Relaxed structures from a DFT study of a neutral Bi atom on As's site in clean GaAs(001)-c(4×4)β

They can include metastable forms and reference structures, such as a clean host or a free molecule. Learned potentials proposed many of the starting structures, and made any amorphous part.

A slab (As61BiGa48H12), relaxed in r2SCAN+rVV10 with the first 28 atoms held:
122
Lattice="11.2954 0 0 0 11.2954 0 0 0 32.5" pbc="T T F"
H 3.413 0.589 6
H 9.061 0.589 6
H 5.058 2.235 6
H 10.706 2.235 6
H 0.589 3.413 6
H 6.237 3.413 6
H 3.413 6.237 6
H 9.061 6.237 6
H 5.058 7.882 6
H 10.706 7.882 6
H 0.589 9.061 6
H 6.237 9.061 6
As 4.236 1.412 6.994
As 9.883 1.412 6.994
As 1.412 4.236 6.994
As 7.06 4.236 6.994
As 4.236 7.06 6.994
As 9.883 7.06 6.994
As 1.412 9.883 6.994
As 7.06 9.883 6.994
Ga 0 0 8.406
Ga 5.648 0 8.406
Ga 2.824 2.824 8.406
Ga 8.472 2.824 8.406
Ga 0 5.648 8.406
Ga 5.648 5.648 8.406
Ga 2.824 8.472 8.406
Ga 8.472 8.472 8.406
As 1.424 1.372 9.8
As 7.07 1.373 9.825
As 4.197 4.246 9.827
As 9.848 4.247 9.818
As 1.423 7.021 9.827
As 7.072 7.021 9.797
As 4.196 9.892 9.819
As 9.845 9.895 9.827
Ga 5.612 2.782 11.213
Ga 11.28 2.789 11.183
Ga 8.401 5.595 11.246
Ga 5.609 8.412 11.18
Ga 11.259 8.434 11.215
Ga 2.729 11.217 11.249
Ga 2.75 5.573 11.28
Ga 8.395 11.225 11.278
As 4.154 1.36 12.608
As 9.877 1.374 12.606
As 7 4.208 12.648
As 4.195 7.018 12.635
As 9.836 7.011 12.636
As 6.989 9.777 12.647
As 1.34 4.169 12.682
As 1.352 9.817 12.683
Ga 8.54 2.878 13.982
Ga 5.476 11.133 13.982
Ga 2.769 2.756 14.078
Ga 5.593 5.612 14.078
Ga 11.239 5.613 14.083
Ga 2.776 8.399 14.083
Ga 8.421 8.401 14.078
Ga 11.245 11.257 14.078
As 1.362 1.355 15.512
Bi 7.012 1.354 15.481
As 4.147 4.219 15.476
As 9.857 4.221 15.534
As 1.363 7.003 15.484
As 7.01 7.003 15.513
As 4.152 9.798 15.534
As 9.861 9.8 15.477
Ga 11.255 2.767 16.944
Ga 2.746 5.598 16.902
Ga 11.268 8.413 16.893
Ga 5.482 2.869 16.989
Ga 8.403 5.605 16.959
Ga 5.61 8.406 16.951
Ga 8.533 11.141 17.001
Ga 2.758 11.244 16.952
As 4.153 6.98 18.338
As 9.863 7.033 18.337
As 9.872 1.325 18.38
As 4.145 1.393 18.379
As 1.389 4.178 18.353
As 6.975 4.182 18.375
As 1.326 9.83 18.353
As 7.036 9.825 18.377
Ga 8.41 2.737 19.741
Ga 11.266 5.598 19.741
Ga 2.748 8.412 19.741
Ga 5.603 11.274 19.741
Ga 2.747 2.767 19.845
Ga 5.509 5.534 19.775
Ga 8.504 8.475 19.775
Ga 11.267 11.243 19.846
As 7.007 7.005 20.983
As 9.896 4.112 21.094
As 4.117 9.899 21.094
As 7.007 1.357 21.213
As 1.36 7.005 21.208
As 1.36 1.357 21.254
As 4.144 4.149 21.335
As 9.87 9.862 21.336
Ga 8.42 5.578 22.285
Ga 5.592 8.433 22.284
Ga 8.52 0.146 22.72
Ga 5.493 2.569 22.719
Ga 11.236 2.767 22.676
Ga 2.567 5.495 22.721
Ga 0.151 8.514 22.72
Ga 2.777 11.243 22.677
As 7.066 4.299 23.826
As 9.708 6.941 23.816
As 4.305 7.07 23.816
As 6.947 9.711 23.825
As 4.101 1.266 24.267
As 9.912 1.45 24.267
As 1.263 4.096 24.262
As 1.455 9.913 24.261
As 8.797 3.383 25.349
As 10.628 5.215 25.344
As 6.099 6.102 25.26
As 7.916 7.91 25.261
As 3.385 8.795 25.344
As 5.216 10.628 25.348

A slab (As61BiGa48H12), relaxed in r2SCAN+rVV10 with the first 28 atoms held:
122
Lattice="11.2954 0 0 0 11.2954 0 0 0 32.5" pbc="T T F"
H 3.413 0.589 6
H 9.061 0.589 6
H 5.058 2.235 6
H 10.706 2.235 6
H 0.589 3.413 6
H 6.237 3.413 6
H 3.413 6.237 6
H 9.061 6.237 6
H 5.058 7.882 6
H 10.706 7.882 6
H 0.589 9.061 6
H 6.237 9.061 6
As 4.236 1.412 6.994
As 9.883 1.412 6.994
As 1.412 4.236 6.994
As 7.06 4.236 6.994
As 4.236 7.06 6.994
As 9.883 7.06 6.994
As 1.412 9.883 6.994
As 7.06 9.883 6.994
Ga 0 0 8.406
Ga 5.648 0 8.406
Ga 2.824 2.824 8.406
Ga 8.472 2.824 8.406
Ga 0 5.648 8.406
Ga 5.648 5.648 8.406
Ga 2.824 8.472 8.406
Ga 8.472 8.472 8.406
As 1.423 1.373 9.821
As 7.072 1.372 9.803
As 4.199 4.247 9.826
As 9.845 4.247 9.82
As 1.424 7.021 9.803
As 7.07 7.021 9.822
As 4.197 9.894 9.82
As 9.844 9.892 9.826
Ga 5.634 2.786 11.191
Ga 11.258 2.785 11.202
Ga 5.608 8.434 11.204
Ga 11.258 8.411 11.193
Ga 2.75 5.595 11.259
Ga 8.398 5.572 11.27
Ga 2.748 11.222 11.269
Ga 8.375 11.219 11.258
As 4.227 1.359 12.604
As 9.804 1.374 12.606
As 4.197 7.021 12.637
As 9.834 7.007 12.637
As 1.339 4.201 12.652
As 6.999 4.175 12.681
As 1.352 9.783 12.651
As 6.987 9.81 12.681
Ga 2.879 2.857 13.97
Ga 11.136 11.154 13.971
Ga 8.429 2.773 14.086
Ga 5.608 5.624 14.077
Ga 11.223 5.599 14.087
Ga 2.79 8.412 14.088
Ga 8.406 8.388 14.077
Ga 5.584 11.239 14.087
Bi 1.365 1.353 15.518
As 7.01 1.354 15.481
As 4.211 4.216 15.479
As 9.793 4.218 15.534
As 1.362 7.002 15.481
As 7.01 7.002 15.517
As 4.213 9.799 15.535
As 9.796 9.802 15.479
Ga 5.591 2.762 16.886
Ga 2.757 5.584 16.895
Ga 11.254 8.425 16.886
Ga 8.42 11.247 16.895
Ga 8.39 5.615 16.964
Ga 5.622 8.394 16.955
Ga 11.145 2.872 17.057
Ga 2.868 11.136 17.069
As 6.976 4.145 18.343
As 4.149 6.976 18.336
As 9.865 7.035 18.336
As 7.034 9.861 18.343
As 9.795 1.327 18.38
As 4.221 1.389 18.381
As 1.388 4.217 18.387
As 1.326 9.788 18.388
Ga 5.506 5.507 19.743
Ga 8.506 8.502 19.743
Ga 8.386 2.739 19.771
Ga 2.769 2.765 19.819
Ga 11.269 5.628 19.771
Ga 2.743 8.38 19.772
Ga 11.242 11.243 19.819
Ga 5.627 11.269 19.772
As 7.006 7.004 20.936
As 9.892 4.118 21.095
As 4.119 9.891 21.095
As 1.359 1.356 21.214
As 7.007 1.356 21.253
As 4.146 4.145 21.331
As 1.359 7.003 21.254
As 9.866 9.864 21.331
Ga 8.414 5.595 22.273
Ga 5.597 8.414 22.272
Ga 8.532 0.143 22.734
Ga 5.48 2.569 22.732
Ga 11.245 2.766 22.658
Ga 2.571 5.478 22.734
Ga 0.146 8.53 22.733
Ga 2.766 11.242 22.659
As 7.065 4.307 23.816
As 9.703 6.945 23.815
As 4.309 7.064 23.815
As 6.947 9.701 23.816
As 4.08 1.263 24.264
As 9.933 1.45 24.264
As 1.265 4.078 24.265
As 1.451 9.93 24.265
As 8.8 3.379 25.333
As 10.631 5.21 25.334
As 6.099 6.098 25.266
As 7.913 7.91 25.266
As 3.381 8.798 25.333
As 5.212 10.63 25.333
